Relaxed structures: amorphous SiO2/HfO2 with an oxide layer of 75% Sr and 25% Gd

Each slab has the added oxide between SiO2 below and HfO2 above. Learned potentials melted, quenched and relaxed it. DFT then relaxed only its middle, for up to 12 steps.

A slab (Gd2Hf24O105Si24Sr6), relaxed in r2SCAN:
161
Lattice="10.5 0 0 0 10.5 0 0 0 29" pbc="T T F"
O 8.34 2.939 5.076
O 9.342 5.638 5.315
O 2.795 9.296 5.506
O 0.24 7.899 5.64
O 4.373 0.968 5.664
O 0.444 3.66 5.674
Si 9.357 4.074 5.762
O 2.63 5.498 5.78
O 7.881 7.636 6.037
O 5.598 9.187 6.086
O 5.832 3.13 6.205
Si 9.432 7.019 6.183
Si 4.148 9.952 6.212
O 2.979 3.093 6.281
Si 1.805 4.212 6.406
O 5.072 6.774 6.374
Si 1.552 8.604 6.379
Si 4.413 2.364 6.512
Si 7.42 2.819 6.484
Si 6.339 7.835 6.651
Si 3.541 6.37 6.829
O 8.438 3.956 7.16
O 2.469 7.542 7.244
O 0.802 9.751 7.243
O 7.462 1.465 7.418
O 9.897 6.681 7.723
O 3.784 10.035 7.804
O 1.189 4.68 7.863
O 4.423 2.023 8.101
O 3.766 5.393 8.104
O 6.7 7.83 8.228
Si 0.62 0.262 8.482
O 9.77 1.144 8.468
O 1.883 1.278 8.482
Si 3.447 0.871 8.666
Si 0.252 5.694 8.724
Si 8.202 1.289 8.872
Si 3.19 5.807 9.569
O 1.638 6.347 9.57
O 7.955 2.657 9.734
Si 5.875 7.551 9.669
O 7.53 0.15 9.777
O 0.617 9.926 9.837
O 9.908 5.132 9.942
O 4.386 6.912 9.894
O 3.835 0.669 10.185
O 5.611 9.013 10.304
O 3.362 4.527 10.562
O 6.903 6.834 10.712
O 5.845 3.74 10.955
Si 6.71 9.979 10.973
Si 7.39 3.267 11.121
Si 4.397 3.92 11.648
Si 9.665 5.214 11.567
Si 4.132 0.842 11.716
O 8.188 4.537 11.674
O 7.793 9.056 11.779
O 9.312 6.854 11.884
Sr 0.177 9.361 11.948
O 5.672 0.273 12
Si 7.753 7.381 12.009
O 7.485 2.091 12.235
O 4.041 2.395 12.204
O 3.077 10.447 12.542
O 0.206 4.595 12.567
O 4.353 4.863 12.944
O 9.471 0.585 13.233
O 7.136 7.212 13.462
Sr 4.994 8.469 13.53
Si 8.377 1.706 13.553
Si 2.591 0.041 14.186
O 8.957 3.085 14.213
O 1.565 9.284 14.268
Si 3.735 5.235 14.442
O 1.944 1.491 14.483
Gd 0.642 3.47 14.537
O 2.122 5.127 14.59
O 7.397 1.329 14.824
O 4.121 6.764 14.784
Sr 5.031 1.976 14.909
O 4.025 10.272 14.9
O 4.363 4.174 15.474
Sr 10.128 10.214 15.474
Sr 8.227 6.524 15.696
Sr 1.971 7.264 15.926
Hf 8.131 2.877 16.184
O 7.1 4.544 16.211
O 9.89 4.575 16.215
O 10.177 8.012 16.397
O 10.015 1.813 16.468
O 6.296 2.229 17.166
Gd 5.247 4.772 17.419
O 6.294 6.842 17.837
O 3.646 6.848 17.917
O 0.917 10.114 17.964
O 3.851 2.816 18.073
O 6.242 9.943 18.061
O 3.739 10.011 18.109
O 8.968 10.07 18.139
O 8.747 3.042 18.17
Hf 10.055 4.801 18.17
O 8.899 6.555 18.166
O 1.011 6.174 18.319
Hf 5.044 1.148 18.377
Hf 10.274 1.343 18.437
Hf 10.168 8.345 18.36
Hf 5.051 8.325 18.479
O 0.874 3.323 18.581
O 6.423 4.681 19.433
Hf 2.311 10.037 19.55
Hf 2.562 2.917 19.593
Hf 7.487 6.511 19.569
Hf 2.508 6.63 19.563
Hf 7.599 10.017 19.614
Hf 7.534 3.06 19.732
O 1.235 8.295 19.693
O 1.283 1.253 19.823
O 6.433 1.348 19.806
O 3.313 4.796 20.034
O 6.411 8.259 19.962
O 3.769 1.225 20.097
O 8.965 1.292 20.082
O 8.952 4.768 20.08
O 3.741 8.28 20.096
O 8.912 8.303 20.056
O 2.52 3.033 21.736
O 7.771 3.033 21.726
O 2.521 6.532 21.738
O 7.772 6.532 21.726
O 2.52 10.034 21.737
O 7.771 10.034 21.727
O 5.046 3.028 21.932
O 10.298 3.03 21.927
O 5.046 6.527 21.93
O 10.299 6.53 21.925
O 5.045 10.028 21.932
O 10.297 10.028 21.928
Hf 3.933 1.279 22.224
Hf 9.185 1.279 22.212
Hf 3.933 4.778 22.223
Hf 9.185 4.779 22.211
Hf 3.934 8.278 22.222
Hf 9.185 8.278 22.211
Hf 1.268 3.028 23.319
Hf 6.522 3.027 23.313
Hf 1.267 6.528 23.319
Hf 6.521 6.527 23.313
Hf 1.268 10.027 23.32
Hf 6.522 10.027 23.314
O 0.121 1.278 23.739
O 2.562 1.282 23.696
O 5.375 1.278 23.745
O 7.815 1.281 23.684
O 0.12 4.78 23.741
O 2.562 4.779 23.695
O 5.375 4.778 23.744
O 7.814 4.78 23.682
O 0.12 8.277 23.741
O 2.562 8.281 23.693
O 5.374 8.277 23.744
O 7.814 8.28 23.681

A slab (Gd2Hf24O105Si24Sr6), relaxed in r2SCAN:
161
Lattice="10.5 0 0 0 10.5 0 0 0 29" pbc="T T F"
O 6.88 1.986 5.186
O 9.453 3.037 5.176
O 0.9 5.006 5.28
O 8.8 5.603 5.401
O 7.811 8.13 5.421
O 8.746 0.333 5.559
O 3.539 5.602 5.577
O 6.226 5.941 5.68
O 4.389 0.881 5.839
Si 8.409 1.913 5.762
Si 9.922 4.499 5.796
O 1.839 7.519 5.79
O 4.967 3.49 5.885
Si 2.026 5.938 6.043
Si 7.684 6.596 6.023
Si 5.539 1.998 6.109
O 10.185 8.838 6.109
O 2.057 10.131 6.091
Si 4.941 5.082 6.196
Si 8.664 9.329 6.17
Si 1.22 8.806 6.533
Si 3.386 0.126 6.88
O 8.416 2.32 7.333
O 10.035 4.465 7.425
O 1.813 5.718 7.644
O 7.998 6.759 7.637
O 3.985 9.291 7.566
O 5.978 1.661 7.655
O 8.048 9.364 7.69
O 4.933 5.23 7.799
O 3.024 1.074 8.123
O 1.68 3.224 8.222
O 1.264 8.725 8.154
Si 0.859 4.606 8.339
O 5.887 7.891 8.348
Si 7.259 2.281 8.449
Si 7.469 8.053 8.489
O 0.206 0.814 8.823
Si 4.512 8.521 8.867
Si 2.784 2.343 9.067
O 4.128 3.204 9.233
O 6.689 3.654 9.182
Si 5.178 4.408 9.167
Si 0.834 9.823 9.244
O 3.49 7.339 9.305
O 7.926 1.24 9.527
O 0.243 4.897 9.803
Si 9.457 0.828 9.925
O 7.948 7.911 10.035
O 5.001 9.493 10.028
O 9.786 9.589 9.959
O 4.854 5.398 10.428
O 1.833 9.817 10.471
O 2.523 1.801 10.583
Si 3.626 6.502 10.678
O 10.466 7.297 10.87
O 2.236 5.761 11.034
Si 9.23 8.32 10.958
Si 0.608 5.786 11.139
O 9.695 1.418 11.348
Si 2.392 0.456 11.535
O 3.876 7.482 11.91
Sr 6.366 10.102 11.932
O 3.745 10.271 12.16
O 8.809 9.04 12.29
Sr 8.925 3.377 12.516
O 10.485 5.211 12.47
O 1.443 0.764 12.757
Si 3.84 8.77 12.901
O 7.585 1.403 13.425
Gd 9.859 0.373 13.562
O 5.237 8.742 13.65
O 2.469 8.674 13.786
O 10.144 2.433 14.276
Sr 2.035 2.679 14.448
Si 7.274 1.019 14.997
O 5.68 0.679 15.157
Sr 0.886 6.812 15.231
O 0.496 9.646 15.187
Si 2.157 9.592 15.17
O 8.255 10.183 15.188
O 2.983 0.458 15.282
O 1.982 4.835 15.405
Sr 5.502 8.565 16.049
O 7.608 2.102 16.142
Sr 9.435 3.696 16.313
O 2.696 8.515 16.282
Hf 4.55 1.251 16.739
Hf 9.263 9.255 16.822
O 7.728 7.985 16.88
O 2.976 2.526 16.97
O 0.007 5.609 17.394
O 0.281 8.061 17.4
Gd 2.029 4.715 17.569
O 8.883 0.398 17.777
O 5.551 2.705 17.792
O 5.918 0.088 17.858
O 0.596 2.959 18.019
O 3.421 10.491 17.951
O 5.373 7.033 18.106
O 0.879 10.461 18.171
Hf 7.423 1.701 18.343
Hf 2.122 8.759 18.303
O 8.348 3.462 18.432
Hf 2.034 1.562 18.52
O 2.37 6.77 18.558
Hf 7.266 7.502 18.827
Hf 10.368 6.74 19.121
O 8.917 8.729 19.051
O 3.518 4.641 19.258
O 8.523 6.118 19.267
Hf 4.952 3.37 19.64
Hf 4.213 6.578 19.631
Hf 4.83 10.322 19.624
O 3.625 1.698 19.743
Hf 9.91 3.286 19.654
O 3.645 8.653 19.697
Hf 9.928 10.388 19.651
O 8.773 1.519 19.956
O 0.583 5.006 20.012
O 0.824 8.617 20.016
O 0.787 1.632 20.14
O 6.157 1.575 20.07
O 5.858 5.163 20.105
O 6.236 8.748 20.084
O 4.861 3.355 21.724
O 10.11 3.351 21.716
O 4.861 6.856 21.723
O 10.108 6.854 21.716
O 4.862 10.358 21.724
O 10.111 10.355 21.72
O 2.141 3.357 21.911
O 7.389 3.358 21.918
O 2.14 6.855 21.916
O 7.39 6.859 21.923
O 2.141 10.354 21.915
O 7.391 10.36 21.918
Hf 1.026 1.605 22.197
Hf 6.275 1.608 22.207
Hf 1.028 5.104 22.198
Hf 6.278 5.108 22.208
Hf 1.028 8.605 22.2
Hf 6.278 8.609 22.206
Hf 3.611 3.355 23.307
Hf 8.866 3.355 23.305
Hf 3.614 6.854 23.308
Hf 8.868 6.856 23.308
Hf 3.613 10.355 23.307
Hf 8.865 10.357 23.307
O 2.469 1.608 23.723
O 4.911 1.605 23.684
O 7.72 1.609 23.732
O 10.163 1.606 23.676
O 2.469 5.105 23.728
O 4.912 5.107 23.682
O 7.722 5.106 23.734
O 10.164 5.103 23.673
O 2.469 8.606 23.729
O 4.912 8.605 23.679
O 7.722 8.612 23.733
O 10.164 8.601 23.675

A slab (Gd2Hf24O105Si24Sr6), relaxed in r2SCAN:
161
Lattice="10.5 0 0 0 10.5 0 0 0 29" pbc="T T F"
O 8.882 0.385 5.084
O 0.942 1.291 5.178
O 3.593 0.827 5.311
O 0.524 9.231 5.307
O 6.196 0.616 5.397
O 0.556 6.672 5.539
Si 10.387 0.167 5.664
O 2.601 3.229 5.819
Si 7.65 1.052 5.93
Si 2.325 1.642 5.92
O 7.774 2.646 5.877
O 9.667 4.363 6.035
O 2.803 8.039 6.043
O 5.389 7.23 6.226
Si 1.197 8.036 6.159
Si 4.857 0.524 6.295
O 7.023 5.058 6.3
O 4.294 5.002 6.631
Si 0.125 5.529 6.605
Si 8.195 3.984 6.656
Si 5.708 5.776 6.888
Si 4.173 8.086 6.904
Si 2.924 4.26 7.035
O 4.696 9.592 6.996
O 10.269 0.291 7.275
O 1.544 5.079 7.265
O 7.701 0.554 7.482
O 2.305 1.253 7.523
O 4.858 1.587 7.553
O 9.619 6.216 7.699
O 0.794 8.129 7.757
O 8.791 8.791 8.179
Si 8.999 10.402 8.185
O 8.339 3.732 8.253
Si 3.509 1.893 8.43
O 3.242 3.494 8.44
O 3.883 7.493 8.398
Si 9.894 7.629 8.435
O 5.988 5.991 8.476
Si 5.213 7.084 9.382
O 8.94 0.272 9.75
O 3.479 1.105 9.796
O 6.016 8.373 9.807
Si 8.187 3.645 9.874
O 10.184 7.482 10.003
O 6.869 2.645 10.079
Sr 2.361 8.065 10.497
O 4.333 6.386 10.56
O 7.925 5.001 10.714
Gd 6.894 10.108 10.725
O 9.435 3.056 10.752
Si 3.786 0.776 11.374
O 4.892 3.924 11.443
O 5.316 1.379 11.55
Si 6.117 2.852 11.521
Si 9.909 7.835 11.62
O 3.777 9.698 11.579
Sr 0.051 1.052 11.75
O 8.54 8.759 11.83
Si 4.427 5.403 11.87
O 0.657 8.772 11.988
O 2.542 1.569 12.082
O 9.75 6.417 12.341
Hf 9.178 4.498 12.358
O 2.872 5.395 12.369
O 0.662 3.9 12.573
O 7.155 3.054 12.715
O 5.448 6.133 12.852
O 6.722 10.078 12.939
Si 8.198 9.539 13.314
Si 1.908 4.515 13.371
O 9.206 0.259 13.567
Si 2.634 1.667 13.772
O 4.033 0.994 14.048
O 2.783 3.289 14.059
Sr 3.882 9.124 14.206
O 1.279 1.052 14.344
O 9.22 4.413 14.335
Si 5.567 6.241 14.5
O 8.324 8.496 14.532
O 1.546 5.304 14.729
Sr 6.251 1.603 14.766
O 5.742 7.811 14.833
O 6.887 5.515 15.011
O 4.207 5.674 15.076
O 2.06 7.964 15.203
Sr 0.037 9.427 15.472
Si 1.44 6.604 15.741
Sr 10.265 2.565 15.772
Hf 8.676 5.714 15.79
O 10.353 6.867 15.87
O 5.378 10.144 16.042
Hf 6.968 8.797 16.122
Gd 3.444 4.141 16.4
O 8.137 10.476 16.531
O 4.872 2.449 16.597
O 8.759 4.225 16.999
O 1.791 2.756 17.064
O 8.094 7.398 17.06
O 1.997 5.965 17.176
O 5.424 4.776 17.657
O 5.659 8.298 17.71
O 2.714 9.673 17.707
Hf 4.686 10.096 17.88
O 9.635 2.056 18.227
O 10.028 9.487 18.231
O 6.33 0.843 18.409
Hf 5.424 2.748 18.434
Hf 8.404 0.476 18.475
Hf 5.418 6.486 18.518
O 9.936 5.861 18.684
Hf 9.216 3.918 18.926
Hf 9.063 7.679 18.928
O 3.819 1.213 19.003
Hf 1.946 2.437 18.992
O 3.515 3.925 19.054
O 3.548 7.278 19.145
Hf 1.5 5.938 19.172
Hf 1.427 9.528 19.16
O 7.304 3.045 19.287
O 7.271 6.351 19.326
O 7.711 9.272 19.406
O 0.779 4.011 19.509
O 0.696 7.699 19.632
O 1.084 0.824 19.705
O 5.097 9.512 20.335
O 5.115 5.973 20.528
O 5.169 2.522 20.583
O 8.497 0.825 20.874
O 8.633 4.315 20.924
O 2.609 5.877 21.028
O 8.653 7.637 20.97
Hf 4.118 7.795 21.044
O 2.686 9.454 20.987
Hf 4.194 0.77 21.071
O 2.762 2.495 21.103
Hf 4.123 4.227 21.099
Hf 7.073 2.499 21.314
Hf 7.072 6.003 21.314
Hf 7.073 9.5 21.317
O 6.183 0.75 21.939
O 6.184 4.251 21.932
O 6.182 7.75 21.941
O 0.158 2.49 21.971
O 0.157 5.996 21.973
O 0.157 9.494 21.982
Hf 9.595 0.748 22.687
Hf 9.596 4.249 22.674
Hf 9.595 7.749 22.683
O 3.235 0.746 22.86
Hf 1.909 2.495 22.907
O 3.237 4.25 22.859
Hf 1.909 5.997 22.909
O 3.239 7.749 22.87
Hf 1.91 9.494 22.913
O 8.381 2.498 23.034
O 8.379 5.993 23.029
O 8.378 9.494 23.04
O 0.87 4.244 23.747
O 0.869 0.749 23.756
O 0.868 7.743 23.754

A slab (Gd2Hf24O105Si24Sr6), relaxed in r2SCAN:
161
Lattice="10.5 0 0 0 10.5 0 0 0 29" pbc="T T F"
O 8.595 2.858 5.144
O 0.786 3.398 5.32
O 10.207 0.818 5.408
O 5.875 2.416 5.465
O 2.65 5.409 5.482
O 3.262 2.797 5.618
Si 10.053 2.413 5.746
O 3.583 8.041 5.692
O 1.741 9.798 5.684
O 4.184 0.282 5.904
Si 7.246 3.088 6.045
Si 2.167 3.931 6.023
Si 4.482 1.883 6.149
O 9.866 8.601 6.102
Si 0.245 10.005 6.218
O 7.181 4.684 6.327
O 5.073 6.066 6.256
Si 3.532 6.531 6.296
O 7.477 7.368 6.294
Si 3.209 9.513 6.279
Si 6.567 6.095 6.83
Si 8.673 8.107 7.126
O 10.048 2.59 7.356
O 7.49 2.323 7.454
O 4.572 2.184 7.738
O 2.063 4.099 7.658
O 2.935 6.519 7.816
O 0.291 10.341 7.808
O 3.147 9.309 7.882
O 8.343 9.506 7.921
Si 8.811 2.454 8.376
O 8.938 7.068 8.395
O 6.499 6.269 8.451
Si 2.335 5.307 8.728
Si 9.527 10.202 8.818
O 8.857 3.921 9.059
O 9.025 1.192 9.302
Si 4.695 1.909 9.309
Si 3.571 9.644 9.432
O 4.735 0.312 9.472
O 0.799 5.393 9.46
Si 7.79 6.648 9.481
O 5.947 2.804 9.884
Si 9.894 4.7 10.044
O 3.258 4.968 10.014
O 3.377 2.409 10.148
O 4.316 8.396 10.192
O 9.778 9.461 10.19
O 2.244 9.925 10.252
O 8.984 5.963 10.489
O 7.207 7.708 10.59
Sr 0.861 7.896 10.936
O 6.593 5.335 10.994
Si 3.309 3.732 11.144
Si 6.198 3.754 11.197
O 10.027 3.653 11.268
Sr 1.161 1.16 11.397
Si 4.132 8.268 11.813
O 4.751 3.847 11.925
Si 6.717 6.748 11.862
O 7.405 3.123 12.027
O 9.297 1.261 12.145
O 2.171 3.534 12.202
O 2.765 7.611 12.24
Si 8.987 2.794 12.321
O 5.255 7.192 12.367
Sr 8.398 9.596 12.451
O 4.518 9.681 12.578
O 0.205 8.938 13.005
O 7.747 6.929 13.071
O 1.342 0.758 13.774
O 9.334 3.391 13.758
Sr 3.079 6.193 14.118
Gd 9.296 5.594 14.181
Si 4.839 9.848 14.182
Si 0.618 9.924 14.222
O 0.824 5.495 14.269
O 6.459 9.718 14.447
Sr 1.188 3.076 14.483
O 4.173 0.621 14.901
O 5.513 5.688 14.927
O 4.198 8.506 14.931
O 9.611 10.131 14.979
O 6.059 2.646 15.41
Gd 6.397 7.61 15.522
O 1.36 9.139 15.568
O 8.774 7.292 15.844
O 8.347 4.616 15.991
Hf 6.348 4.493 16.175
Sr 7.773 0.982 16.272
Hf 4.459 1.958 16.344
Hf 10.001 8.729 16.434
O 2.585 2.733 16.497
O 2.467 6.72 16.472
Hf 3.222 8.551 16.789
O 6.778 6.182 17.33
O 5.153 8.186 17.297
O 5.008 3.773 17.492
O 5.531 0.864 17.573
O 0.45 4.48 17.582
Hf 8.758 5.882 17.59
O 0.598 1.093 17.739
O 9.026 9.779 17.692
O 0.033 7.334 17.876
O 3.2 10.047 18.117
Hf 1.524 2.819 18.202
Hf 1.669 6.024 18.168
O 8.191 4.323 18.711
O 3.162 7.4 18.797
O 8.274 1.457 18.853
O 2.662 4.518 19.002
Hf 9.926 0.418 19.13
Hf 4.53 0.449 19.226
O 3.297 2.092 19.174
O 8.439 7.135 19.198
Hf 5.065 7.451 19.169
Hf 4.497 3.837 19.406
Si 9.907 7.478 19.751
O 0.036 2.332 19.909
O 5.465 5.603 19.887
O 0.407 6.151 19.936
O 0.044 9.02 19.899
O 5.523 9.251 19.909
O 5.9 2.365 19.96
Hf 8.299 3.022 19.978
O 4.345 0.461 21.536
O 9.596 0.467 21.53
O 4.341 3.965 21.533
O 9.59 3.967 21.531
O 4.344 7.465 21.536
O 9.593 7.459 21.533
O 1.621 0.46 21.732
O 6.873 0.461 21.722
O 1.619 3.962 21.736
O 6.869 3.962 21.724
O 1.621 7.455 21.734
O 6.87 7.462 21.724
Hf 0.506 2.211 22.017
Hf 5.755 2.211 22.014
Hf 0.504 5.708 22.023
Hf 5.754 5.711 22.013
Hf 0.508 9.209 22.017
Hf 5.754 9.212 22.017
Hf 3.092 0.459 23.121
Hf 8.342 0.461 23.113
Hf 3.093 3.959 23.122
Hf 8.339 3.961 23.114
Hf 3.092 7.458 23.123
Hf 8.34 7.46 23.115
O 1.944 2.21 23.548
O 4.385 2.21 23.487
O 7.192 2.211 23.54
O 9.633 2.213 23.486
O 4.388 5.711 23.49
O 7.193 5.712 23.539
O 9.634 5.71 23.495
O 1.943 9.207 23.546
O 4.386 9.213 23.493
O 7.193 9.212 23.541
O 9.634 9.214 23.483
O 1.945 5.708 23.554

A slab (Gd2Hf24O105Si24Sr6), relaxed in r2SCAN:
161
Lattice="10.5 0 0 0 10.5 0 0 0 29" pbc="T T F"
O 8.186 3.61 5.139
O 2.804 2.815 5.158
O 5.684 2.677 5.305
O 4.209 0.537 5.369
O 9.304 6.249 5.396
O 7.726 0.898 5.523
O 0.268 4.088 5.479
O 0.856 7.983 5.58
Si 4.201 2.12 5.731
Si 7.235 2.443 5.814
Si 9.264 4.665 5.812
O 8.827 8.846 5.822
O 6.186 9.282 5.801
O 3.549 8.567 5.889
Si 1.425 3.113 6.05
Si 9.853 7.605 6.132
Si 4.667 9.713 6.19
Si 7.643 9.903 6.215
O 0.707 1.694 6.443
Si 2.077 8.446 6.564
O 1.689 9.894 7.169
O 4.124 2.274 7.337
O 7.365 2.613 7.436
O 1.978 3.761 7.435
O 8.797 4.752 7.367
Si 0.971 0.713 7.726
O 2.145 7.383 7.797
O 10.065 7.369 7.758
O 4.688 10.034 7.778
O 7.71 10.076 7.825
Si 2.926 2.761 8.304
Si 7.881 3.848 8.354
O 10.11 0.345 8.489
O 1.993 1.491 8.734
Si 0.854 7.152 8.761
O 6.675 4.662 9.108
Si 8.808 10.05 9.068
Si 5.25 10.482 9.281
O 0.522 5.681 9.389
O 8.516 2.949 9.526
O 6.089 1.415 9.57
O 3.343 3.611 9.581
O 9.067 8.653 9.877
O 6.253 9.363 9.92
O 1.025 8.218 9.967
Si 7.542 1.817 10.237
O 8.372 0.469 10.314
O 6.226 6.893 10.323
O 3.972 10.479 10.279
Si 6.229 5.315 10.546
Si 0.426 5.428 11.002
Si 10.236 8.292 10.979
Si 3.288 4.228 11.082
Si 6.179 8.278 11.12
O 4.766 4.946 11.156
O 2.022 5.299 11.377
O 9.95 4.21 11.51
O 10.222 6.777 11.626
O 7.607 2.456 11.74
O 7.372 5 11.671
O 4.752 8.521 11.888
Si 4.052 10.028 11.868
Si 8.45 3.863 12.148
O 3.034 3.146 12.181
O 10.383 9.333 12.152
O 7.316 8.341 12.261
O 2.616 9.793 12.565
O 4.724 0.696 12.743
Gd 2.476 1.464 13.29
O 0.298 0.923 13.748
O 8.518 3.736 13.732
Si 10.267 9.898 13.694
Si 7.475 8.612 13.891
Sr 6.816 1.391 13.985
O 8.644 9.774 13.978
Sr 2.714 7.952 14.051
O 6.143 9.379 14.434
O 7.791 7.287 14.715
O 0.616 8.985 14.754
O 5.307 3.128 14.872
Sr 6.791 5.062 14.912
O 2.397 2.096 15.334
Sr 10.179 3.155 15.445
O 9.168 1.163 16.13
O 4.037 8.133 16.098
Hf 4.175 2.435 16.257
Hf 5.449 9.626 16.333
O 6.195 1.008 16.406
Sr 1.002 0.264 16.539
O 8.401 4.766 16.6
O 3.708 0.373 16.798
O 3.335 4.081 16.944
Sr 8.893 7.507 17
O 7.251 9.241 17.085
Hf 7.964 0.608 17.509
O 10.21 2.813 18.137
O 9.863 9.666 18.138
O 7.456 2.487 18.246
Gd 3.703 7.624 18.247
Hf 8.734 4.145 18.416
O 9.961 5.825 18.442
O 4.604 2.366 18.477
O 5.025 5.817 18.478
O 5.06 9.424 18.473
Hf 3.6 0.437 18.815
Hf 3.501 4.413 18.84
O 2.283 6.121 18.845
O 1.829 1.281 18.936
O 2.258 9.277 18.9
O 7.17 0.466 19.592
O 7.228 7.599 19.649
Hf 0.435 9.494 19.741
Hf 6.196 2.408 19.802
O 7.199 4.347 19.787
Hf 0.55 2.448 19.895
O 1.862 3.962 19.945
Hf 0.656 5.776 19.951
Hf 6.126 5.997 20.128
Hf 6.263 9.273 20.123
O 4.78 0.646 20.436
O 10.115 0.691 20.445
O 4.788 4.115 20.432
O 9.853 4.141 20.399
O 4.769 7.672 20.441
O 10.452 7.675 20.389
O 2.946 2.398 21.998
O 8.197 2.406 22.002
O 2.952 5.904 21.997
O 8.2 5.903 22.003
O 2.95 9.41 22.002
O 8.201 9.403 22.002
O 0.225 2.404 22.198
O 5.475 2.402 22.195
O 0.228 5.902 22.192
O 5.478 5.904 22.199
O 0.227 9.403 22.2
O 5.479 9.404 22.193
Hf 4.36 0.652 22.486
Hf 9.613 0.653 22.486
Hf 4.364 4.153 22.482
Hf 9.611 4.153 22.486
Hf 4.365 7.655 22.483
Hf 9.613 7.652 22.486
Hf 1.698 2.402 23.585
Hf 6.946 2.402 23.586
Hf 1.699 5.901 23.581
Hf 6.95 5.902 23.589
Hf 1.699 9.403 23.587
Hf 6.948 9.403 23.586
O 0.55 0.654 24.013
O 2.992 0.654 23.961
O 5.799 0.652 24.012
O 8.24 0.655 23.957
O 0.552 4.155 24.011
O 2.993 4.152 23.952
O 5.801 4.153 24.01
O 8.243 4.155 23.961
O 0.552 7.65 24.012
O 2.993 7.655 23.953
O 5.802 7.656 24.014
O 8.243 7.653 23.959

A slab (Gd2Hf24O105Si24Sr6), relaxed in r2SCAN:
161
Lattice="10.5 0 0 0 10.5 0 0 0 29" pbc="T T F"
O 7.322 1.73 5.16
O 6.641 9.567 5.239
O 9.236 10.458 5.268
O 7.495 7.1 5.425
O 0.609 8.67 5.384
O 7.77 4.581 5.477
O 1.306 0.767 5.628
Si 7.697 0.242 5.712
O 10.034 6.24 5.691
O 4.83 7.526 5.827
O 2.22 6.694 5.885
Si 0.179 10.134 5.923
Si 6.352 8.117 5.971
O 3.028 2.708 6.098
Si 7.357 3.101 6.066
Si 8.454 5.959 6.067
O 4.219 4.967 6.187
Si 0.727 7.261 6.185
Si 3.73 6.478 6.452
O 5.844 3.1 6.683
Si 1.938 1.7 6.8
Si 4.263 3.494 6.854
O 8.655 2.882 6.995
O 7.672 0.173 7.346
O 0.671 2.4 7.601
O 6.643 8.289 7.554
O 0.143 10.117 7.553
O 8.443 6.073 7.701
O 0.541 7.594 7.786
O 2.887 0.908 7.886
O 3.634 6.554 8.049
Si 9.725 2.888 8.182
O 3.903 3.24 8.447
Si 7.491 9.409 8.355
Si 0.024 8.908 8.634
O 10.012 4.357 8.817
O 8.91 8.845 8.883
Si 3.455 1.813 9.148
Si 9.144 5.68 9.105
O 9.228 2.062 9.544
O 4.206 8.638 9.525
Si 3.767 7.062 9.56
O 4.662 0.872 9.654
O 6.64 9.749 9.678
O 7.852 5.372 10.014
O 10.156 6.6 9.988
O 0.76 8.954 10.054
Si 5.082 9.886 10.093
O 2.303 6.832 10.163
O 2.481 2.129 10.39
O 4.714 6.147 10.502
Si 0.914 7.412 10.667
Si 9.281 2.226 11.18
Si 7.965 5.097 11.612
O 0.249 1.818 11.742
O 8.953 3.747 11.727
O 4.956 9.826 11.705
O 8.178 1.304 11.945
Si 1.869 2.146 11.929
Si 5.317 6.042 12.01
O 6.418 4.823 12.064
O 0.863 7.403 12.242
O 6.084 7.484 12.194
O 8.684 6.242 12.409
O 2.037 3.561 12.689
Si 5.794 8.954 12.762
O 2.612 1.075 12.89
Sr 0.269 5.207 13.053
O 7.209 9.705 13.098
Sr 9.559 8.618 13.181
O 4.345 5.774 13.267
Si 7.489 0.888 13.381
O 6.112 1.514 13.881
Sr 4.148 3.189 14.056
O 4.941 8.902 14.128
Gd 3.036 10.158 14.525
O 8.582 0.727 14.584
O 9.809 6.732 14.746
O 0.961 9.665 14.715
O 6.941 7.086 15.106
Gd 4.75 6.758 15.259
Si 8.441 6.75 15.642
Sr 0.18 1.1 15.734
Sr 6.73 9.74 15.77
O 3.079 1.387 16.023
O 3.714 4.928 16.066
Sr 0.912 7.79 16.173
O 3.409 8.328 16.158
O 8.48 5.28 16.362
O 8.717 8.244 16.415
O 4.927 6.707 17.893
O 4.859 10.159 17.87
Hf 3.517 1.233 17.958
O 7.418 3.048 18.032
O 9.965 3.024 17.983
Hf 3.636 5.063 18.023
O 2.35 6.704 18
O 2.256 10.043 17.961
O 7.523 10.264 18.039
O 10.038 10.345 17.989
O 4.451 3.111 18.084
O 10.155 6.813 18.127
Hf 3.477 8.419 18.219
Hf 8.578 4.835 18.279
O 7.656 6.695 18.306
Hf 8.698 8.434 18.45
Hf 8.588 1.437 18.565
O 1.91 1.631 19.202
O 1.941 4.641 19.19
Hf 5.941 3.144 19.523
Hf 0.959 6.59 19.528
Hf 0.885 10.162 19.499
Hf 0.686 3.165 19.581
Hf 6.121 6.677 19.578
Hf 6.048 10.188 19.572
O 7.127 4.828 19.741
O 1.954 8.395 19.735
O 7.186 8.505 19.84
O 4.653 1.333 19.945
O 4.662 4.992 19.933
O 4.685 8.447 19.947
O 7.173 1.433 19.95
O 9.95 4.905 19.969
O 9.969 8.575 20.026
O 9.947 1.416 20.07
O 5.832 3.187 21.646
O 5.833 6.684 21.644
O 5.834 10.185 21.646
O 0.583 3.183 21.653
O 0.585 6.688 21.652
O 0.585 10.184 21.656
O 3.303 3.185 21.838
O 8.557 3.187 21.846
O 3.307 6.686 21.846
O 8.556 6.689 21.841
O 3.306 10.188 21.839
O 8.559 10.185 21.846
Hf 4.422 1.437 22.125
Hf 9.674 1.436 22.138
Hf 4.42 4.935 22.128
Hf 9.67 4.939 22.131
Hf 4.423 8.437 22.126
Hf 9.675 8.436 22.137
Hf 1.836 3.184 23.236
Hf 7.083 3.185 23.232
Hf 1.836 6.685 23.236
Hf 7.083 6.685 23.231
Hf 1.841 10.185 23.237
Hf 7.086 10.184 23.232
O 0.542 1.437 23.614
O 5.79 1.438 23.599
O 0.539 4.94 23.604
O 5.786 4.936 23.603
O 0.544 8.435 23.611
O 5.791 8.437 23.6
O 2.986 1.436 23.655
O 8.231 1.435 23.659
O 2.981 4.932 23.656
O 8.229 4.938 23.655
O 2.987 8.439 23.655
O 8.232 8.433 23.659
